Relaxed structures from a DFT study of randomly placed Al vacancies in Mo3Al (Pm-3n); 6.2 per 100 lattice sites, or 25% of the Al sites

They can include metastable forms, forms that only their symmetry keeps from distorting, and reference structures, such as a clean host or a free molecule. Many lattices were held, and may come from another functional. Learned potentials proposed many of the starting structures, and made any amorphous part.

A periodic cell (36 Al and 144 Mo atoms), relaxed in PBEsol with the lattice free:
180
Lattice="-0.0131 -9.73 -9.7293 -0.0001 -9.7422 9.7417 -14.5858 -0.01 -0.0097" pbc="T T T"
Al -0.013 -9.73 -9.685
Mo -10.944 -9.764 -7.37
Mo -8.517 -9.757 -7.362
Mo -6.06 -9.771 -7.399
Mo -3.642 -9.822 -7.382
Al -2.435 -7.351 -7.3
Al -12.162 -7.328 -7.311
Mo -13.395 -9.764 -7.231
Mo -1.239 -9.82 -7.219
Mo -9.737 -12.19 -6.103
Mo -4.796 -12.24 -6.106
Mo -0.008 -7.356 -6.058
Mo -9.722 -7.307 -6.102
Mo -4.865 -7.317 -6.095
Mo -0.08 -12.335 -6.049
Mo -2.389 -11 -4.96
Mo -12.205 -13.419 -4.865
Mo -7.227 -13.419 -4.891
Mo -12.224 -10.959 -4.88
Mo -7.297 -10.969 -4.893
Al -9.763 -9.75 -4.914
Al -4.834 -9.776 -4.928
Mo -12.219 -8.553 -4.863
Mo -2.385 -8.565 -4.858
Mo -7.289 -8.536 -4.886
Mo -12.161 -6.104 -4.868
Mo -7.291 -6.088 -4.884
Al -9.729 -4.868 -4.867
Al -0.016 -4.894 -4.851
Mo -2.595 -13.398 -4.758
Mo -2.448 -6.103 -4.848
Al -4.863 -4.867 -4.815
Mo -9.729 -12.182 -3.658
Mo -4.838 -12.207 -3.668
Mo -0.009 -7.355 -3.651
Mo -9.729 -7.314 -3.655
Mo -0.084 -12.091 -3.648
Mo -4.859 -7.321 -3.643
Al -2.464 -16.994 -2.459
Mo -6.068 -14.658 -2.493
Mo -13.403 -14.612 -2.512
Mo -3.652 -14.554 -2.468
Mo -1.232 -14.528 -2.503
Mo -3.637 -9.8 -2.45
Mo -1.236 -9.8 -2.492
Mo -13.408 -9.737 -2.495
Mo -8.506 -9.746 -2.45
Mo -6.07 -9.736 -2.454
Mo -8.487 -14.666 -2.447
Mo -10.946 -14.608 -2.44
Al -12.199 -12.177 -2.449
Al -7.267 -12.211 -2.444
Mo -10.95 -9.746 -2.438
Al -12.163 -7.309 -2.397
Al -7.289 -7.269 -2.434
Al -2.442 -7.338 -2.385
Mo -13.388 -4.872 -2.419
Mo -10.938 -4.875 -2.424
Mo -1.247 -4.863 -2.406
Mo -8.486 -4.816 -2.435
Mo -6.087 -4.793 -2.365
Al -12.133 -2.433 -2.428
Al -2.489 -2.421 -2.379
Mo -3.682 -4.862 -2.326
Mo -0.067 -12.164 -1.255
Mo -14.592 -17.053 -1.233
Mo -9.66 -17.13 -1.223
Mo -4.916 -17.094 -1.23
Mo -9.729 -12.185 -1.224
Mo -4.81 -12.176 -1.24
Mo -9.72 -7.297 -1.205
Mo -4.867 -7.25 -1.188
Mo -0.02 -7.281 -1.19
Mo -9.675 -2.398 -1.221
Mo -0.017 -2.43 -1.197
Mo -4.959 -2.25 -1.183
Mo -7.225 -18.284 -0.053
Mo -7.29 -15.87 -0.064
Mo -2.444 -13.373 -0.053
Mo -2.442 -10.96 -0.061
Mo -7.234 -3.64 -0.055
Mo -7.391 -1.221 -0.053
Mo -12.116 -18.293 -0.007
Mo -2.491 -18.286 -0.005
Mo -12.168 -15.847 -0.015
Mo -2.431 -15.827 0.004
Al -9.724 -14.663 -0.014
Al -4.869 -14.641 -0.031
Al -0.011 -14.601 -0.039
Mo -12.159 -13.397 -0.009
Mo -7.295 -13.407 0.007
Mo -12.165 -10.952 -0.016
Mo -7.289 -10.962 -0.001
Al -9.727 -9.737 0.003
Al -4.864 -9.707 -0.003
Al -0.015 -9.728 -0.028
Mo -7.296 -8.506 0.007
Mo -7.24 -6.062 0.019
Al -9.696 -4.84 0.005
Mo -12.178 -3.665 -0.001
Mo -12.116 -1.216 0.008
Mo -12.171 -8.499 0.057
Mo -2.437 -8.493 0.073
Mo -12.163 -6.095 0.056
Mo -2.51 -6.07 0.08
Al -0.052 -4.862 0.05
Mo -2.496 -3.648 0.066
Mo -2.468 -1.222 0.063
Mo -9.727 -17.121 1.186
Mo -4.852 -17.104 1.192
Mo -0.01 -17.039 1.228
Mo -9.727 -12.185 1.213
Mo -4.873 -12.172 1.213
Mo -0.008 -12.162 1.215
Mo -14.576 -7.305 1.245
Mo -9.767 -7.298 1.236
Mo -4.829 -7.257 1.238
Mo -4.801 -2.589 1.198
Mo -9.731 -2.396 1.194
Mo -0.071 -2.432 1.271
Al -7.289 -17.067 2.391
Mo -13.383 -14.618 2.429
Mo -10.949 -14.616 2.428
Mo -8.509 -14.622 2.43
Mo -6.071 -14.62 2.438
Mo -3.65 -14.614 2.439
Mo -1.23 -14.609 2.44
Al -12.168 -12.136 2.432
Al -2.442 -12.135 2.411
Mo -13.374 -9.671 2.428
Mo -10.964 -9.682 2.44
Mo -8.514 -9.737 2.45
Mo -3.63 -9.669 2.443
Mo -1.239 -9.677 2.437
Mo -10.962 -4.939 2.429
Mo -8.502 -4.871 2.431
Mo -6.033 -4.884 2.402
Al -12.192 -2.493 2.431
Al -7.259 -2.453 2.391
Al -7.295 -12.175 2.473
Mo -6.069 -9.731 2.452
Al -7.291 -7.304 2.478
Mo -3.674 -4.957 2.495
Mo -13.41 -4.933 2.481
Mo -1.25 -4.729 2.492
Mo -9.775 -7.312 3.639
Mo -0.051 -7.231 3.644
Mo -9.736 -12.17 3.661
Mo -4.859 -12.163 3.675
Mo -0.018 -12.163 3.665
Mo -4.792 -7.233 3.658
Mo -12.156 -8.498 4.805
Mo -2.437 -8.466 4.818
Mo -12.214 -6.083 4.808
Mo -2.283 -6.044 4.817
Mo -12.169 -13.396 4.871
Mo -7.296 -13.372 4.931
Mo -2.44 -13.381 4.892
Mo -7.287 -10.961 4.927
Mo -12.168 -10.948 4.881
Mo -2.445 -10.938 4.893
Al -9.726 -9.736 4.907
Al -4.861 -9.69 4.905
Al -0.012 -9.694 4.874
Mo -7.292 -8.498 4.93
Mo -7.236 -6.083 4.909
Al -9.715 -4.883 4.856
Mo -9.675 -12.174 6.113
Mo -4.927 -12.157 6.141
Mo -0.021 -12.164 6.109
Mo -14.582 -7.264 6.055
Mo -9.647 -7.304 6.095
Mo -4.906 -7.22 6.083
Mo -8.493 -9.77 7.348
Mo -13.371 -9.743 7.304
Mo -6.094 -9.689 7.332
Mo -1.231 -9.726 7.315
Al -12.113 -7.314 7.256
Mo -10.909 -9.745 7.36
Mo -3.674 -9.712 7.361

A periodic cell (36 Al and 144 Mo atoms), relaxed in PBEsol with the lattice free:
180
Lattice="4.8709 -9.7413 4.8774 14.5843 4.8536 -0.0062 -0.0052 4.8506 14.5973" pbc="T T T"
Mo 9.645 2.394 1.214
Mo 14.587 2.406 1.195
Al 2.445 -2.439 2.427
Al 7.33 -2.403 2.429
Mo 10.94 -0.113 2.404
Mo 13.346 -0.104 2.403
Mo 1.228 -0.005 2.426
Mo 3.693 -0.006 2.439
Mo 6.06 0.038 2.384
Mo 8.492 0.045 2.412
Mo 15.794 -0.024 2.415
Al 12.113 2.357 2.393
Mo 13.374 4.826 2.428
Mo 9.779 -2.499 3.641
Mo 14.534 -2.474 3.626
Mo 4.919 2.368 3.633
Mo 9.669 2.398 3.627
Mo 14.577 2.404 3.636
Mo 4.879 -2.383 3.657
Mo 12.092 -3.681 4.801
Mo 12.151 -1.273 4.82
Mo 7.244 1.206 4.813
Mo 7.3 3.618 4.792
Mo 7.368 -8.542 4.868
Mo 7.36 -6.08 4.874
Mo 12.107 -6.107 4.907
Al 14.551 -4.907 4.878
Al 4.91 -4.839 4.869
Mo 2.434 -3.659 4.87
Mo 7.368 -3.669 4.862
Mo 17.019 -3.697 4.872
Mo 2.485 -1.203 4.865
Mo 7.229 -1.209 4.861
Mo 17.03 -1.246 4.862
Al 9.687 -0.062 4.855
Al 14.579 -0.035 4.855
Mo 2.489 1.192 4.869
Mo 12.142 1.181 4.862
Mo 12.155 3.616 4.863
Al 9.719 4.84 4.893
Al 14.619 4.844 4.898
Mo 4.884 -7.311 6.084
Mo 9.793 -7.312 6.07
Mo 9.721 -2.508 6.062
Mo 14.589 -2.465 6.081
Mo 4.867 -2.385 6.065
Mo 4.852 2.387 6.056
Mo 9.727 2.4 6.079
Mo 14.581 2.404 6.087
Mo 3.657 0.006 7.231
Al 7.349 -7.318 7.304
Mo 13.346 -4.953 7.31
Mo 3.66 -4.876 7.311
Mo 6.095 -4.884 7.321
Mo 8.548 -4.882 7.252
Mo 10.947 -4.946 7.255
Mo 15.801 -4.904 7.308
Al 12.151 -2.5 7.297
Al 17.031 -2.472 7.313
Al 2.435 -2.433 7.305
Al 7.299 -2.439 7.298
Mo 6.066 0.004 7.252
Mo 8.504 0.002 7.309
Mo 10.937 -0.026 7.303
Mo 13.361 -0.031 7.309
Mo 15.801 -0.028 7.307
Al 2.422 2.437 7.307
Al 12.154 2.412 7.333
Al 7.285 2.469 7.261
Mo 10.924 4.841 7.344
Mo 8.509 4.905 7.345
Mo 1.194 -0.003 7.38
Mo 13.373 4.859 7.353
Mo 4.885 -7.31 8.534
Mo 14.585 -2.464 8.533
Mo 4.867 -2.447 8.524
Mo 9.726 -2.437 8.529
Mo 4.861 2.455 8.517
Mo 9.721 2.489 8.535
Mo 14.593 2.457 8.547
Mo 14.564 7.341 8.546
Mo 7.3 -6.1 9.744
Al 9.742 -4.91 9.709
Mo 7.313 -3.657 9.744
Mo 2.366 -1.202 9.743
Mo 7.299 -1.209 9.74
Al 4.825 0.007 9.697
Mo 2.374 1.199 9.733
Mo 7.293 1.227 9.724
Mo 17.014 1.2 9.742
Mo 2.379 3.666 9.736
Mo 7.328 3.678 9.73
Al 4.867 -4.872 9.79
Mo 12.16 -3.652 9.797
Mo 17.026 -3.686 9.76
Mo 12.154 -1.246 9.776
Mo 17.011 -1.245 9.754
Al 9.733 0.031 9.775
Al 14.571 0.005 9.751
Mo 12.151 1.237 9.791
Mo 12.259 3.64 9.781
Mo 11.982 6.046 9.789
Mo 14.494 7.164 10.926
Mo 4.854 -7.313 10.987
Mo 14.534 -2.453 10.979
Mo 4.865 -2.423 10.971
Mo 9.803 -2.436 10.977
Mo 4.857 2.435 10.954
Mo 9.805 2.508 10.958
Mo 14.496 2.452 10.966
Mo 10.946 4.784 12.135
Mo 15.756 4.829 12.096
Mo 8.528 4.864 12.083
Mo 13.335 4.903 12.129
Mo 6.068 -4.869 12.241
Mo 8.533 -4.87 12.175
Mo 10.963 -4.818 12.173
Al 16.977 -2.461 12.219
Al 7.345 -2.434 12.179
Mo 13.335 -0.133 12.196
Mo 3.64 -0.01 12.171
Mo 6.088 -0.004 12.155
Mo 8.562 0.001 12.225
Mo 15.778 -0.025 12.184
Mo 18.237 -0.025 12.233
Mo 10.972 0.142 12.25
Al 2.39 2.421 12.158
Al 7.322 2.433 12.153
Al 16.973 2.41 12.171
Mo 3.658 4.857 12.225
Mo 6.073 4.874 12.227
Mo 14.522 7.267 13.335
Mo 4.867 -2.488 13.408
Mo 14.529 -2.504 13.41
Mo 9.809 -2.368 13.404
Mo 9.746 2.347 13.388
Mo 14.513 2.372 13.376
Mo 4.864 2.471 13.396
Mo 9.778 7.257 13.37
Mo 12.138 3.589 14.482
Mo 12.131 6.043 14.531
Mo 12.142 8.459 14.544
Al 9.734 -4.833 14.643
Mo 7.252 -3.675 14.606
Mo 12.223 -3.661 14.554
Mo 7.379 -1.212 14.609
Mo 12.109 -1.221 14.567
Al 14.589 -0.066 14.624
Al 4.903 -0.016 14.597
Mo 2.428 1.198 14.589
Mo 7.363 1.191 14.601
Mo 17.055 1.154 14.591
Mo 7.232 3.648 14.583
Mo 17.01 3.609 14.603
Mo 2.483 3.651 14.59
Al 0.03 4.846 14.555
Al 9.676 4.799 14.556
Al 14.575 4.822 14.551
Mo 7.25 6.065 14.622
Mo 17.063 -1.276 14.664
Mo 12.115 1.2 14.747
Mo 4.869 -2.501 15.801
Mo 14.655 -2.516 15.825
Mo 9.742 -2.388 15.811
Mo 9.755 2.367 15.815
Mo 14.545 2.39 15.816
Mo 4.874 2.458 15.794
Mo 6.066 -4.889 16.964
Al 7.312 -2.449 17.038
Al 12.2 -2.433 17.031
Mo 15.819 -0.103 17.049
Mo 18.226 -0.104 16.979
Mo 3.653 -0.031 17.028
Mo 6.099 -0.008 17.032
Mo 10.929 0.001 16.979
Mo 13.354 0.015 17.042
Al 16.994 2.353 17.031
Mo 8.546 -0.012 17.081
Mo 4.874 -2.452 18.243
Mo 9.747 -2.44 18.273

A periodic cell (36 Al and 144 Mo atoms), relaxed in PBEsol with the lattice free:
180
Lattice="-0.0147 -9.7284 -9.7299 0.0051 -9.7447 9.7461 -14.5869 -4.8755 -0.0107" pbc="T T T"
Mo -9.678 -12.271 -8.54
Mo -4.943 -12.139 -8.486
Mo -10.914 -14.614 -7.361
Mo -8.513 -14.75 -7.322
Al -12.108 -12.179 -7.273
Al -2.477 -12.165 -7.284
Mo -6.112 -9.791 -7.291
Mo -3.66 -9.726 -7.308
Mo -13.382 -14.611 -7.24
Mo -1.2 -9.734 -7.25
Mo -14.58 -12.222 -6.066
Mo -9.622 -12.211 -6.095
Mo -4.92 -12.227 -6.058
Mo -0.017 -12.123 -6.044
Mo -7.253 -15.793 -4.903
Al -9.749 -14.66 -4.894
Al -0.013 -14.596 -4.851
Mo -7.301 -10.989 -4.934
Mo -2.374 -10.948 -4.855
Al -9.729 -9.758 -4.916
Al -4.833 -9.778 -4.864
Al -14.582 -9.741 -4.879
Mo -7.293 -8.546 -4.87
Mo -2.379 -8.538 -4.863
Mo -2.436 -6.09 -4.864
Mo -12.112 -18.258 -4.808
Mo -12.222 -15.828 -4.821
Mo -12.183 -13.406 -4.843
Mo -2.502 -13.399 -4.85
Mo -12.149 -10.984 -4.832
Mo -7.297 -13.378 -4.711
Mo -9.792 -17.088 -3.655
Mo -14.536 -16.991 -3.656
Mo -4.887 -16.979 -3.663
Mo -14.53 -12.221 -3.664
Mo -9.725 -7.313 -3.655
Mo -9.864 -12.2 -3.641
Mo -4.897 -12.214 -3.634
Mo -4.868 -7.315 -3.646
Al -7.346 -17.005 -2.467
Mo -13.355 -14.554 -2.494
Mo -8.525 -14.561 -2.454
Mo -6.079 -14.567 -2.49
Mo -1.183 -9.744 -2.475
Mo -8.552 -19.464 -2.429
Mo -13.353 -19.416 -2.436
Mo -10.93 -19.426 -2.442
Al -2.45 -17.027 -2.421
Mo -10.968 -14.716 -2.436
Mo -3.686 -14.595 -2.382
Mo -1.221 -14.598 -2.424
Al -2.423 -12.171 -2.423
Mo -13.351 -9.801 -2.445
Mo -10.945 -9.778 -2.448
Mo -8.507 -9.815 -2.45
Mo -6.106 -9.818 -2.441
Mo -3.65 -9.741 -2.423
Al -7.301 -7.352 -2.403
Al -12.159 -7.332 -2.44
Al -2.396 -7.309 -2.427
Mo -6.101 -4.869 -2.428
Mo -3.666 -4.874 -2.42
Mo -1.212 -4.86 -2.432
Mo -9.652 -12.183 -1.253
Mo -14.588 -21.906 -1.214
Mo -9.778 -17.087 -1.227
Mo -14.523 -17.04 -1.245
Mo -4.89 -16.98 -1.205
Mo -14.535 -12.178 -1.246
Mo -4.908 -12.224 -1.225
Mo -14.586 -7.31 -1.223
Mo -9.735 -7.266 -1.204
Mo -4.862 -7.306 -1.2
Mo -12.095 -18.272 -0.062
Mo -12.148 -15.84 -0.053
Mo -12.133 -13.392 -0.07
Mo -7.245 -13.4 -0.057
Mo -12.143 -10.98 -0.068
Mo -7.313 -10.983 -0.071
Mo -12.108 -23.143 0.011
Mo -12.103 -20.678 0.016
Al -14.578 -19.475 -0.006
Al -4.915 -19.43 0.009
Mo -7.384 -18.276 -0.018
Mo -2.43 -18.253 0.011
Mo -7.228 -15.818 -0.007
Mo -2.481 -15.8 0.011
Al -9.682 -14.65 -0.007
Al -14.577 -14.609 -0.011
Mo -2.476 -13.406 0.006
Mo -2.424 -10.959 0.004
Al -4.877 -9.775 0.004
Al -9.724 -9.715 0.018
Mo -12.155 -8.528 0.012
Mo -2.444 -8.521 0.014
Mo -12.098 -6.074 0.004
Mo -7.357 -6.081 0.031
Mo -2.456 -6.081 0.012
Al -14.546 -4.873 -0.006
Al -0.003 -4.873 0.007
Mo -7.353 -3.656 0.049
Mo -2.45 -3.647 0.013
Mo -2.44 -1.205 0.006
Mo -7.35 -20.697 0.059
Mo -7.297 -8.507 0.064
Al -4.921 -4.861 0.052
Mo -14.566 -21.909 1.229
Mo -9.717 -17.113 1.188
Mo -4.868 -16.989 1.205
Mo -9.721 -12.185 1.19
Mo -4.859 -12.228 1.194
Mo -0.005 -12.171 1.215
Mo -14.582 -7.314 1.226
Mo -9.691 -7.257 1.224
Mo -4.953 -7.3 1.246
Mo -0.013 -7.302 1.222
Mo -8.51 -19.553 2.38
Mo -13.356 -19.491 2.433
Mo -10.912 -19.494 2.365
Al -12.151 -17.051 2.391
Al -7.297 -17.081 2.43
Al -2.423 -17.042 2.444
Mo -10.937 -14.611 2.42
Mo -8.503 -14.611 2.445
Mo -6.075 -14.61 2.386
Mo -3.67 -14.608 2.389
Mo -1.214 -14.604 2.448
Al -12.156 -12.178 2.392
Al -2.433 -12.166 2.441
Al -7.296 -12.143 2.4
Mo -13.368 -9.743 2.432
Mo -6.111 -9.679 2.436
Mo -3.66 -9.734 2.439
Mo -1.228 -4.87 2.447
Mo -13.384 -14.613 2.47
Mo -10.918 -9.75 2.48
Mo -8.515 -9.696 2.47
Mo -1.201 -9.727 2.483
Al -12.127 -7.313 2.471
Al -2.484 -7.297 2.45
Mo -3.704 -4.866 2.495
Mo -6.115 -4.722 2.526
Mo -9.728 -17.043 3.647
Mo -4.864 -17.062 3.662
Mo -14.579 -16.998 3.667
Mo -4.875 -12.154 3.653
Mo -9.725 -12.13 3.664
Mo -9.673 -7.383 3.657
Mo -0.005 -7.342 3.674
Mo -4.949 -7.224 3.668
Al -4.871 -14.61 4.849
Mo -7.364 -8.515 4.813
Mo -12.146 -18.267 4.854
Mo -12.202 -15.815 4.861
Mo -7.309 -15.829 4.884
Al -9.766 -14.576 4.914
Mo -12.225 -13.396 4.862
Mo -7.3 -13.381 4.873
Mo -2.435 -13.382 4.879
Mo -12.105 -10.941 4.855
Mo -7.35 -10.929 4.871
Mo -2.395 -10.93 4.876
Al -4.876 -9.691 4.87
Mo -2.381 -8.525 4.879
Mo -2.503 -6.062 4.882
Mo -14.583 -17.007 6.065
Mo -4.874 -12.166 6.089
Mo -9.725 -12.108 6.075
Mo 0.001 -7.342 6.071
Mo -13.37 -14.609 7.25
Al -7.306 -12.171 7.338
Al -2.435 -12.169 7.315
Al -12.152 -12.143 7.302
Mo -6.1 -9.722 7.3
Mo -3.651 -9.733 7.31
Mo -1.188 -9.731 7.264
Mo -10.93 -14.607 7.383
Mo -8.532 -14.611 7.385
Mo -4.872 -12.17 8.546
Mo -9.727 -12.096 8.566
